Relaxed structures from a DFT study of the etch step *Al + *OH + HF(g) + H2O(g) → *Al-F + H2O(g) + H2O(g) (HF turning OH into H2O, with H2O as the proton's relay) on AlN(0001), with OH on three in four of the top Al atoms and H2O on the rest

They can include metastable forms, forms that only their symmetry keeps from distorting, and reference structures, such as a clean host or a free molecule. Many lattices were held, and may come from another functional. Learned potentials proposed many of the starting structures, and made any amorphous part.

A slab (48 Al, 1 F, 27 H, 48 N and 13 O atoms), relaxed in r2SCAN+rVV10 with the first 57 atoms held:
137
Lattice="10.7517 0 0 -5.3759 9.3113 0 0 0 27.5" pbc="T T F"
H 1.787 0.009 6
H -0.886 1.552 6
H 1.787 3.095 6.001
H 7.163 3.113 6
H 4.49 4.656 6.001
H 1.787 6.216 6.001
H 7.163 6.198 6.001
H -0.886 7.76 6.001
H 1.787 9.302 6.001
N 7.169 0.002 7.023
N 4.48 1.552 7.023
N 9.854 1.552 7.022
N 1.793 3.105 7.023
N 7.169 3.102 7.023
N -0.896 4.656 7.023
N 4.478 4.656 7.023
N -3.583 6.209 7.023
N 1.793 6.206 7.023
N -0.898 7.76 7.023
N 4.48 7.759 7.023
N -3.583 9.31 7.023
Al 3.62 0.064 7.588
Al 0.896 1.552 7.617
Al 6.199 1.552 7.587
Al 3.621 3.04 7.587
Al -1.755 3.167 7.588
Al 0.823 4.656 7.587
Al 6.272 4.655 7.617
Al -1.755 6.144 7.587
Al 3.62 6.271 7.587
Al 0.896 7.76 7.617
Al 6.199 7.759 7.587
Al 3.621 9.248 7.588
N 3.584 0 9.482
N 8.96 0 9.482
N 0.896 1.552 9.482
N 6.272 1.552 9.482
N -1.792 3.104 9.482
N 3.584 3.104 9.482
N 0.896 4.656 9.482
N 6.272 4.656 9.482
N -1.792 6.207 9.482
N 3.584 6.207 9.482
N -4.48 7.759 9.482
N 0.896 7.759 9.482
Al 1.792 0 10.071
Al 7.168 0 10.071
Al -0.896 1.552 10.071
Al 4.48 1.552 10.071
Al 1.792 3.104 10.071
Al 7.168 3.104 10.071
Al -0.896 4.656 10.071
Al 4.48 4.656 10.071
Al -3.584 6.207 10.071
Al 1.792 6.207 10.071
Al -0.896 7.759 10.071
Al 4.48 7.759 10.071
N -0.895 1.553 11.948
N -0.885 4.646 11.949
N 4.481 4.653 11.947
N 7.171 6.197 11.942
N -0.899 7.77 11.947
N 4.484 7.754 11.945
N 1.787 0.012 11.95
N 4.486 1.554 11.962
N 1.795 3.099 11.957
N 7.167 3.102 11.95
N 1.782 6.213 11.952
N 1.786 9.308 11.96
Al 8.965 -0.001 12.543
Al -1.778 6.201 12.537
Al 3.577 6.202 12.549
Al -4.468 7.758 12.534
Al 3.576 0.01 12.577
Al 0.888 1.56 12.588
Al 6.274 1.558 12.584
Al 3.586 3.104 12.582
Al 8.959 3.103 12.575
Al 6.27 4.647 12.561
Al 0.904 4.651 12.582
Al 0.882 7.759 12.576
N 6.272 4.654 14.433
N -1.775 6.196 14.398
N 3.573 6.211 14.423
N -4.461 7.74 14.408
N 3.591 9.286 14.416
N 3.556 0.02 14.46
N 0.867 1.564 14.472
N 6.292 1.554 14.488
N 3.6 3.115 14.465
N 8.955 3.102 14.451
N 0.922 4.655 14.468
N 0.859 7.766 14.465
Al -3.559 6.192 14.952
Al 4.495 7.742 14.954
Al 1.798 9.294 14.995
Al 1.757 0.001 15.065
Al 9.82 1.545 15.081
Al 4.481 1.553 15.085
Al 1.801 3.099 15.096
Al 7.18 3.126 15.101
Al -0.881 4.648 15.055
Al 4.483 4.679 15.054
Al 1.788 6.22 15.066
Al -0.944 7.757 15.056
O 9.443 1.275 16.776
O 4.417 1.495 16.836
O 7.024 3.396 16.839
O -0.935 4.56 16.779
O 4.546 5.004 16.797
O -3.366 6.186 16.793
O 1.834 6.496 16.804
O -1.264 7.631 16.789
O 4.692 7.62 16.785
O -3.944 9.118 16.79
O 1.981 9.114 16.816
O 1.924 2.962 16.853
H 8.234 0.285 17.043
H 4.751 6.638 17.022
H -2.508 6.743 16.989
H 5.536 8.143 17.024
H 2.803 2.628 17.117
H 7.526 5.251 17.083
H 1.991 8.13 17.059
H 1.367 0.632 17.285
H 5.197 1.82 17.3
H 5.208 4.47 17.259
H -0.405 5.167 17.306
H 2.374 5.899 17.335
H -1.318 8.476 17.257
H 9.518 1.925 17.493
H 7.712 3.099 17.451
H 1.124 3.505 18.138
F -1.601 2.816 18.984
H -0.717 3.279 18.984
O 0.634 3.829 18.958
H 1.169 3.582 19.718

A slab (48 Al, 1 F, 23 H, 48 N and 11 O atoms), relaxed in r2SCAN+rVV10 with the first 57 atoms held:
131
Lattice="10.7517 0 0 -5.3759 9.3113 0 0 0 27.5" pbc="T T F"
H 1.787 0.009 6
H -0.886 1.552 6
H 1.787 3.095 6.001
H 7.163 3.113 6
H 4.49 4.656 6.001
H 1.787 6.216 6.001
H 7.163 6.198 6.001
H -0.886 7.76 6.001
H 1.787 9.302 6.001
N 7.169 0.002 7.023
N 4.48 1.552 7.023
N 9.854 1.552 7.022
N 1.793 3.105 7.023
N 7.169 3.102 7.023
N -0.896 4.656 7.023
N 4.478 4.656 7.023
N -3.583 6.209 7.023
N 1.793 6.206 7.023
N -0.898 7.76 7.023
N 4.48 7.759 7.023
N -3.583 9.31 7.023
Al 3.62 0.064 7.588
Al 0.896 1.552 7.617
Al 6.199 1.552 7.587
Al 3.621 3.04 7.587
Al -1.755 3.167 7.588
Al 0.823 4.656 7.587
Al 6.272 4.655 7.617
Al -1.755 6.144 7.587
Al 3.62 6.271 7.587
Al 0.896 7.76 7.617
Al 6.199 7.759 7.587
Al 3.621 9.248 7.588
N 3.584 0 9.482
N 8.96 0 9.482
N 0.896 1.552 9.482
N 6.272 1.552 9.482
N -1.792 3.104 9.482
N 3.584 3.104 9.482
N 0.896 4.656 9.482
N 6.272 4.656 9.482
N -1.792 6.207 9.482
N 3.584 6.207 9.482
N -4.48 7.759 9.482
N 0.896 7.759 9.482
Al 1.792 0 10.071
Al 7.168 0 10.071
Al -0.896 1.552 10.071
Al 4.48 1.552 10.071
Al 1.792 3.104 10.071
Al 7.168 3.104 10.071
Al -0.896 4.656 10.071
Al 4.48 4.656 10.071
Al -3.584 6.207 10.071
Al 1.792 6.207 10.071
Al -0.896 7.759 10.071
Al 4.48 7.759 10.071
N -0.901 1.561 11.942
N 7.162 3.111 11.946
N -3.576 6.198 11.946
N 4.486 7.75 11.942
N 1.795 9.309 11.947
N 1.785 0.007 11.951
N 4.481 1.549 11.955
N 1.795 3.104 11.957
N -0.886 4.657 11.962
N 4.477 4.654 11.95
N 1.788 6.207 11.955
N -0.898 7.764 11.958
Al 3.599 9.306 12.54
Al 3.576 0.008 12.562
Al 0.883 1.562 12.56
Al 6.276 1.558 12.559
Al 3.589 3.101 12.582
Al 8.95 3.113 12.571
Al 0.905 4.653 12.595
Al 6.263 4.658 12.578
Al -1.79 6.202 12.573
Al 3.584 6.205 12.572
Al 6.277 7.746 12.551
Al 0.899 7.759 12.554
N 6.288 1.544 14.437
N 0.858 1.556 14.429
N 8.936 3.124 14.448
N 6.25 4.667 14.443
N 3.577 6.214 14.448
N -4.459 7.739 14.421
N 0.893 7.777 14.433
N 3.607 9.295 14.408
N 3.553 0.004 14.461
N 3.6 3.082 14.467
N 0.921 4.65 14.5
N -1.772 6.213 14.465
Al 7.198 0.005 14.968
Al 9.816 1.562 15.037
Al 4.502 7.749 15.047
Al -0.897 7.771 14.987
Al -3.627 9.31 14.977
Al 4.499 1.537 15.068
Al 1.802 3.064 15.088
Al 7.136 3.119 15.08
Al -0.891 4.647 15.074
Al 4.465 4.662 15.086
Al 1.799 6.232 15.073
Al 7.172 6.187 15.081
O 1.494 0.033 16.8
O 4.645 1.163 16.807
O 9.525 1.432 16.775
O 1.793 2.661 16.797
O 6.857 3.054 16.808
F -0.927 4.607 16.759
O 4.215 4.786 16.817
O 7.147 6.052 16.816
O 1.717 6.597 16.808
O 4.678 7.884 16.801
O -0.777 7.994 16.813
O 2.068 9.266 16.803
H 8.297 0.517 16.997
H -4.753 8.86 17.023
H -0.711 9.065 16.985
H 1.49 0.998 17.085
H 2.212 8.319 17.069
H 5.396 1.631 17.213
H 7.083 3.896 17.231
H 4.917 7.036 17.205
H -0.007 7.513 17.187
H -1.262 2.263 17.265
H 2.456 3.093 17.347
H -2.848 6.348 17.329
H 4.864 4.326 17.36
H 2.26 6.025 17.366

A slab (48 Al, 1 F, 23 H, 48 N and 11 O atoms), relaxed in r2SCAN+rVV10 with the first 57 atoms held:
131
Lattice="10.7517 0 0 -5.3759 9.3113 0 0 0 27.5" pbc="T T F"
H 1.787 0.009 6
H -0.886 1.552 6
H 1.787 3.095 6.001
H 7.163 3.113 6
H 4.49 4.656 6.001
H 1.787 6.216 6.001
H 7.163 6.198 6.001
H -0.886 7.76 6.001
H 1.787 9.302 6.001
N 7.169 0.002 7.023
N 4.48 1.552 7.023
N 9.854 1.552 7.022
N 1.793 3.105 7.023
N 7.169 3.102 7.023
N -0.896 4.656 7.023
N 4.478 4.656 7.023
N -3.583 6.209 7.023
N 1.793 6.206 7.023
N -0.898 7.76 7.023
N 4.48 7.759 7.023
N -3.583 9.31 7.023
Al 3.62 0.064 7.588
Al 0.896 1.552 7.617
Al 6.199 1.552 7.587
Al 3.621 3.04 7.587
Al -1.755 3.167 7.588
Al 0.823 4.656 7.587
Al 6.272 4.655 7.617
Al -1.755 6.144 7.587
Al 3.62 6.271 7.587
Al 0.896 7.76 7.617
Al 6.199 7.759 7.587
Al 3.621 9.248 7.588
N 3.584 0 9.482
N 8.96 0 9.482
N 0.896 1.552 9.482
N 6.272 1.552 9.482
N -1.792 3.104 9.482
N 3.584 3.104 9.482
N 0.896 4.656 9.482
N 6.272 4.656 9.482
N -1.792 6.207 9.482
N 3.584 6.207 9.482
N -4.48 7.759 9.482
N 0.896 7.759 9.482
Al 1.792 0 10.071
Al 7.168 0 10.071
Al -0.896 1.552 10.071
Al 4.48 1.552 10.071
Al 1.792 3.104 10.071
Al 7.168 3.104 10.071
Al -0.896 4.656 10.071
Al 4.48 4.656 10.071
Al -3.584 6.207 10.071
Al 1.792 6.207 10.071
Al -0.896 7.759 10.071
Al 4.48 7.759 10.071
N -0.903 1.562 11.945
N 7.161 3.111 11.949
N -3.576 6.195 11.95
N 1.791 6.209 11.95
N 4.49 7.754 11.939
N 1.796 9.303 11.946
N 1.787 0.008 11.951
N 4.48 1.549 11.96
N 1.791 3.106 11.955
N -0.889 4.658 11.963
N 4.477 4.651 11.95
N -0.9 7.762 11.954
Al 6.283 1.551 12.546
Al -4.471 7.747 12.549
Al 3.6 9.305 12.542
Al 3.577 -0.001 12.564
Al 0.882 1.563 12.561
Al 3.581 3.104 12.577
Al 8.95 3.114 12.575
Al 0.903 4.659 12.589
Al 6.26 4.657 12.584
Al -1.788 6.206 12.584
Al 3.588 6.209 12.563
Al 0.893 7.754 12.56
N 6.29 1.53 14.425
N 0.859 1.56 14.43
N 3.593 6.223 14.43
N -4.45 7.742 14.417
N 0.888 7.766 14.429
N 3.609 9.294 14.412
N 3.557 0.008 14.465
N 3.58 3.08 14.471
N 8.928 3.125 14.459
N 0.918 4.666 14.486
N 6.238 4.66 14.457
N -1.772 6.213 14.474
Al 1.75 0.003 14.976
Al 4.496 1.54 14.987
Al 4.511 7.75 15.04
Al 1.82 9.294 14.963
Al 9.812 1.56 15.052
Al 1.777 3.088 15.091
Al 7.128 3.112 15.076
Al -0.889 4.653 15.071
Al 4.444 4.665 15.094
Al 1.813 6.238 15.069
Al 7.175 6.186 15.08
Al -0.892 7.773 15.07
O 1.454 0.062 16.796
O 4.697 1.388 16.815
O 9.505 1.43 16.784
O 1.73 2.825 16.83
O 6.768 2.958 16.798
F -0.821 4.523 16.759
O 4.134 4.791 16.81
O 7.128 6.035 16.811
O 1.852 6.589 16.806
O 4.732 7.879 16.797
O -0.843 8.053 16.81
O 2.015 9.178 16.795
H 8.24 0.364 17.038
H 2.075 8.183 17.018
H -4.794 8.842 16.99
H 4.726 0.413 17.074
H 1.383 1.004 17.1
H 5.543 1.903 17.062
H 9.361 2.262 17.249
H 2.564 6.078 17.228
H 5.04 7.054 17.203
H 1.132 3.391 17.331
H 6.734 3.812 17.257
H 3.844 4.001 17.278
H -2.923 6.436 17.334
H -0.242 7.489 17.313

A slab (48 Al, 1 F, 23 H, 48 N and 11 O atoms), relaxed in r2SCAN+rVV10 with the first 57 atoms held:
131
Lattice="10.7517 0 0 -5.3759 9.3113 0 0 0 27.5" pbc="T T F"
H 1.787 0.009 6
H -0.886 1.552 6
H 1.787 3.095 6.001
H 7.163 3.113 6
H 4.49 4.656 6.001
H 1.787 6.216 6.001
H 7.163 6.198 6.001
H -0.886 7.76 6.001
H 1.787 9.302 6.001
N 7.169 0.002 7.023
N 4.48 1.552 7.023
N 9.854 1.552 7.022
N 1.793 3.105 7.023
N 7.169 3.102 7.023
N -0.896 4.656 7.023
N 4.478 4.656 7.023
N -3.583 6.209 7.023
N 1.793 6.206 7.023
N -0.898 7.76 7.023
N 4.48 7.759 7.023
N -3.583 9.31 7.023
Al 3.62 0.064 7.588
Al 0.896 1.552 7.617
Al 6.199 1.552 7.587
Al 3.621 3.04 7.587
Al -1.755 3.167 7.588
Al 0.823 4.656 7.587
Al 6.272 4.655 7.617
Al -1.755 6.144 7.587
Al 3.62 6.271 7.587
Al 0.896 7.76 7.617
Al 6.199 7.759 7.587
Al 3.621 9.248 7.588
N 3.584 0 9.482
N 8.96 0 9.482
N 0.896 1.552 9.482
N 6.272 1.552 9.482
N -1.792 3.104 9.482
N 3.584 3.104 9.482
N 0.896 4.656 9.482
N 6.272 4.656 9.482
N -1.792 6.207 9.482
N 3.584 6.207 9.482
N -4.48 7.759 9.482
N 0.896 7.759 9.482
Al 1.792 0 10.071
Al 7.168 0 10.071
Al -0.896 1.552 10.071
Al 4.48 1.552 10.071
Al 1.792 3.104 10.071
Al 7.168 3.104 10.071
Al -0.896 4.656 10.071
Al 4.48 4.656 10.071
Al -3.584 6.207 10.071
Al 1.792 6.207 10.071
Al -0.896 7.759 10.071
Al 4.48 7.759 10.071
N 9.85 1.56 11.943
N 7.162 3.109 11.947
N 4.479 4.655 11.947
N -3.575 6.196 11.948
N 4.488 7.752 11.941
N 1.795 9.304 11.947
N 1.786 0.007 11.952
N 4.48 1.55 11.959
N 1.792 3.106 11.957
N -0.888 4.658 11.964
N 1.788 6.207 11.953
N -0.9 7.764 11.955
Al 6.28 1.552 12.549
Al 3.599 9.305 12.542
Al 3.576 0.001 12.566
Al 0.882 1.561 12.561
Al 3.585 3.108 12.571
Al 8.952 3.113 12.572
Al 0.902 4.656 12.597
Al 6.265 4.658 12.578
Al -1.788 6.207 12.584
Al 3.585 6.208 12.565
Al -4.472 7.745 12.552
Al 0.892 7.754 12.561
N 6.284 1.533 14.431
N 0.857 1.557 14.43
N 6.252 4.659 14.446
N 3.585 6.217 14.435
N -4.454 7.739 14.421
N 0.888 7.767 14.434
N 3.605 9.293 14.411
N 3.557 0.012 14.467
N 3.594 3.095 14.458
N 8.932 3.121 14.451
N 0.919 4.655 14.503
N -1.772 6.216 14.472
Al 1.751 0 14.983
Al 4.489 1.549 14.994
Al 9.814 1.558 15.047
Al 4.506 7.75 15.045
Al 1.819 9.297 14.964
Al 1.794 3.07 15.085
Al 7.137 3.11 15.067
Al -0.895 4.651 15.079
Al 4.465 4.671 15.077
Al 1.807 6.237 15.073
Al 7.176 6.184 15.082
Al -0.895 7.773 15.067
O 1.479 0.038 16.801
O 4.697 1.348 16.824
O 9.531 1.418 16.777
O 1.798 2.665 16.792
O 6.79 2.976 16.795
F -0.937 4.562 16.762
O 4.205 4.794 16.809
O 7.121 6.016 16.818
O 1.851 6.589 16.807
O 4.713 7.889 16.799
O -0.84 8.05 16.811
O 2.027 9.204 16.799
H 8.253 0.401 17.033
H 2.101 8.219 17.03
H -4.779 8.856 17.004
H 4.718 0.356 17.053
H 1.463 0.997 17.09
H 5.529 1.831 17.105
H 5.007 7.052 17.191
H -1.195 2.239 17.283
H 7.042 3.774 17.283
H 2.528 6.075 17.273
H -2.914 6.403 17.33
H -0.234 7.482 17.306
H 2.396 3.161 17.361
H 4.881 4.414 17.376

A slab (48 Al, 1 F, 23 H, 48 N and 11 O atoms), relaxed in r2SCAN+rVV10 with the first 57 atoms held:
131
Lattice="10.7517 0 0 -5.3759 9.3113 0 0 0 27.5" pbc="T T F"
H 1.787 0.009 6
H -0.886 1.552 6
H 1.787 3.095 6.001
H 7.163 3.113 6
H 4.49 4.656 6.001
H 1.787 6.216 6.001
H 7.163 6.198 6.001
H -0.886 7.76 6.001
H 1.787 9.302 6.001
N 7.169 0.002 7.023
N 4.48 1.552 7.023
N 9.854 1.552 7.022
N 1.793 3.105 7.023
N 7.169 3.102 7.023
N -0.896 4.656 7.023
N 4.478 4.656 7.023
N -3.583 6.209 7.023
N 1.793 6.206 7.023
N -0.898 7.76 7.023
N 4.48 7.759 7.023
N -3.583 9.31 7.023
Al 3.62 0.064 7.588
Al 0.896 1.552 7.617
Al 6.199 1.552 7.587
Al 3.621 3.04 7.587
Al -1.755 3.167 7.588
Al 0.823 4.656 7.587
Al 6.272 4.655 7.617
Al -1.755 6.144 7.587
Al 3.62 6.271 7.587
Al 0.896 7.76 7.617
Al 6.199 7.759 7.587
Al 3.621 9.248 7.588
N 3.584 0 9.482
N 8.96 0 9.482
N 0.896 1.552 9.482
N 6.272 1.552 9.482
N -1.792 3.104 9.482
N 3.584 3.104 9.482
N 0.896 4.656 9.482
N 6.272 4.656 9.482
N -1.792 6.207 9.482
N 3.584 6.207 9.482
N -4.48 7.759 9.482
N 0.896 7.759 9.482
Al 1.792 0 10.071
Al 7.168 0 10.071
Al -0.896 1.552 10.071
Al 4.48 1.552 10.071
Al 1.792 3.104 10.071
Al 7.168 3.104 10.071
Al -0.896 4.656 10.071
Al 4.48 4.656 10.071
Al -3.584 6.207 10.071
Al 1.792 6.207 10.071
Al -0.896 7.759 10.071
Al 4.48 7.759 10.071
N 1.783 0.008 11.945
N 9.849 1.555 11.942
N 7.161 3.109 11.949
N 7.171 6.197 11.943
N 4.483 7.756 11.945
N 4.485 1.555 11.954
N 1.797 3.106 11.957
N -0.882 4.651 11.953
N 4.481 4.653 11.954
N 1.787 6.212 11.961
N -0.896 7.763 11.952
N 1.79 9.306 11.957
Al 3.577 0.011 12.544
Al 6.276 7.749 12.544
Al 0.882 1.564 12.555
Al 6.277 1.556 12.573
Al 3.59 3.102 12.587
Al 8.953 3.108 12.563
Al 0.905 4.654 12.593
Al 6.268 4.656 12.582
Al -1.788 6.197 12.551
Al 3.587 6.207 12.57
Al 0.893 7.759 12.575
Al 3.591 9.307 12.557
N 3.552 0.008 14.422
N 0.859 1.56 14.422
N 8.945 3.117 14.432
N -1.775 6.195 14.422
N 3.588 6.216 14.442
N -4.459 7.745 14.415
N 3.593 9.298 14.432
N 6.289 1.546 14.461
N 3.599 3.089 14.478
N 0.922 4.655 14.499
N 6.267 4.666 14.459
N 0.87 7.77 14.473
Al 1.756 0.007 14.955
Al 9.819 1.563 15.048
Al -0.932 7.759 14.98
Al 1.809 9.309 15.011
Al 4.489 1.524 15.078
Al 1.797 3.069 15.085
Al 7.163 3.122 15.084
Al -0.893 4.645 15.057
Al 4.476 4.669 15.081
Al -3.568 6.204 15.056
Al 1.808 6.225 15.079
Al 4.504 7.754 15.054
F -0.961 4.6 16.739
O 1.522 0.048 16.785
O 4.525 1.125 16.792
O 9.562 1.485 16.784
O 1.728 2.684 16.802
O 6.97 3.222 16.825
O 4.363 4.815 16.825
O -3.382 6.371 16.81
O 1.915 6.549 16.813
O -1.203 7.803 16.796
O 4.721 7.9 16.805
O 2.004 9.069 16.832
H -2.06 7.293 17.03
H 2.015 8.028 17.004
H -4.724 8.868 17.009
H 8.233 0.15 17.138
H 1.51 1.016 17.06
H -1.2 8.756 17.1
H 7.538 5.524 17.248
H 4.955 7.055 17.217
H 5.223 1.547 17.308
H -0.808 2.208 17.298
H 7.67 2.799 17.333
H 5.055 4.348 17.311
H 2.626 6.07 17.265
H 2.355 3.122 17.387

A slab (48 Al, 1 F, 23 H, 48 N and 11 O atoms), relaxed in r2SCAN+rVV10 with the first 57 atoms held:
131
Lattice="10.7517 0 0 -5.3759 9.3113 0 0 0 27.5" pbc="T T F"
H 1.787 0.009 6
H -0.886 1.552 6
H 1.787 3.095 6.001
H 7.163 3.113 6
H 4.49 4.656 6.001
H 1.787 6.216 6.001
H 7.163 6.198 6.001
H -0.886 7.76 6.001
H 1.787 9.302 6.001
N 7.169 0.002 7.023
N 4.48 1.552 7.023
N 9.854 1.552 7.022
N 1.793 3.105 7.023
N 7.169 3.102 7.023
N -0.896 4.656 7.023
N 4.478 4.656 7.023
N -3.583 6.209 7.023
N 1.793 6.206 7.023
N -0.898 7.76 7.023
N 4.48 7.759 7.023
N -3.583 9.31 7.023
Al 3.62 0.064 7.588
Al 0.896 1.552 7.617
Al 6.199 1.552 7.587
Al 3.621 3.04 7.587
Al -1.755 3.167 7.588
Al 0.823 4.656 7.587
Al 6.272 4.655 7.617
Al -1.755 6.144 7.587
Al 3.62 6.271 7.587
Al 0.896 7.76 7.617
Al 6.199 7.759 7.587
Al 3.621 9.248 7.588
N 3.584 0 9.482
N 8.96 0 9.482
N 0.896 1.552 9.482
N 6.272 1.552 9.482
N -1.792 3.104 9.482
N 3.584 3.104 9.482
N 0.896 4.656 9.482
N 6.272 4.656 9.482
N -1.792 6.207 9.482
N 3.584 6.207 9.482
N -4.48 7.759 9.482
N 0.896 7.759 9.482
Al 1.792 0 10.071
Al 7.168 0 10.071
Al -0.896 1.552 10.071
Al 4.48 1.552 10.071
Al 1.792 3.104 10.071
Al 7.168 3.104 10.071
Al -0.896 4.656 10.071
Al 4.48 4.656 10.071
Al -3.584 6.207 10.071
Al 1.792 6.207 10.071
Al -0.896 7.759 10.071
Al 4.48 7.759 10.071
N -0.9 1.558 11.945
N 7.155 3.11 11.941
N 4.485 7.749 11.948
N 1.795 9.305 11.943
N 1.787 0.002 11.955
N 4.479 1.548 11.958
N 1.796 3.102 11.95
N -0.89 4.66 11.954
N 4.477 4.66 11.951
N -3.571 6.201 11.951
N 1.788 6.209 11.955
N -0.895 7.763 11.96
Al 8.944 3.117 12.545
Al 3.59 9.301 12.545
Al 3.579 0 12.569
Al 6.28 1.547 12.556
Al 0.889 1.56 12.551
Al 3.589 3.108 12.571
Al 0.901 4.651 12.578
Al 6.265 4.662 12.574
Al -1.782 6.206 12.591
Al 3.579 6.207 12.58
Al 6.276 7.743 12.561
Al 0.899 7.762 12.575
N 6.283 1.534 14.431
N 0.866 1.557 14.428
N 8.923 3.116 14.414
N 6.256 4.67 14.437
N -4.463 7.737 14.437
N 0.904 7.773 14.447
N 3.609 9.301 14.415
N 3.557 0.01 14.473
N 3.599 3.097 14.455
N 0.914 4.633 14.463
N -1.758 6.206 14.487
N 3.565 6.217 14.467
Al 4.498 1.552 15.003
Al 9.82 1.566 14.954
Al 7.13 3.114 15.046
Al -3.622 9.307 14.981
Al 1.806 3.074 15.074
Al -0.885 4.622 15.074
Al 4.475 4.669 15.092
Al -3.569 6.183 15.092
Al 1.774 6.208 15.058
Al -0.879 7.774 15.074
Al 4.492 7.753 15.055
Al 1.823 9.31 15.058
F 1.533 6.25 16.74
O 1.47 0.057 16.805
O 7.406 0.129 16.806
O 4.704 1.326 16.829
O 9.61 1.665 16.788
O 1.842 2.69 16.792
O 6.91 3.022 16.786
O -0.869 4.249 16.8
O 4.311 4.741 16.821
O 7.164 6.034 16.826
O 4.61 7.934 16.812
O -0.835 8.058 16.822
H 4.709 0.316 17.028
H 8.725 1.243 17.025
H -1.118 2.658 17.023
H -4.765 8.879 17.043
H 1.486 1.017 17.099
H 5.549 1.747 17.132
H 7.152 3.85 17.229
H 2.51 8.696 17.197
H 2.518 3.156 17.302
H 5.066 4.448 17.338
H -0.105 4.557 17.3
H -2.881 6.454 17.326
H 4.739 7.085 17.261
H -0.11 7.602 17.27
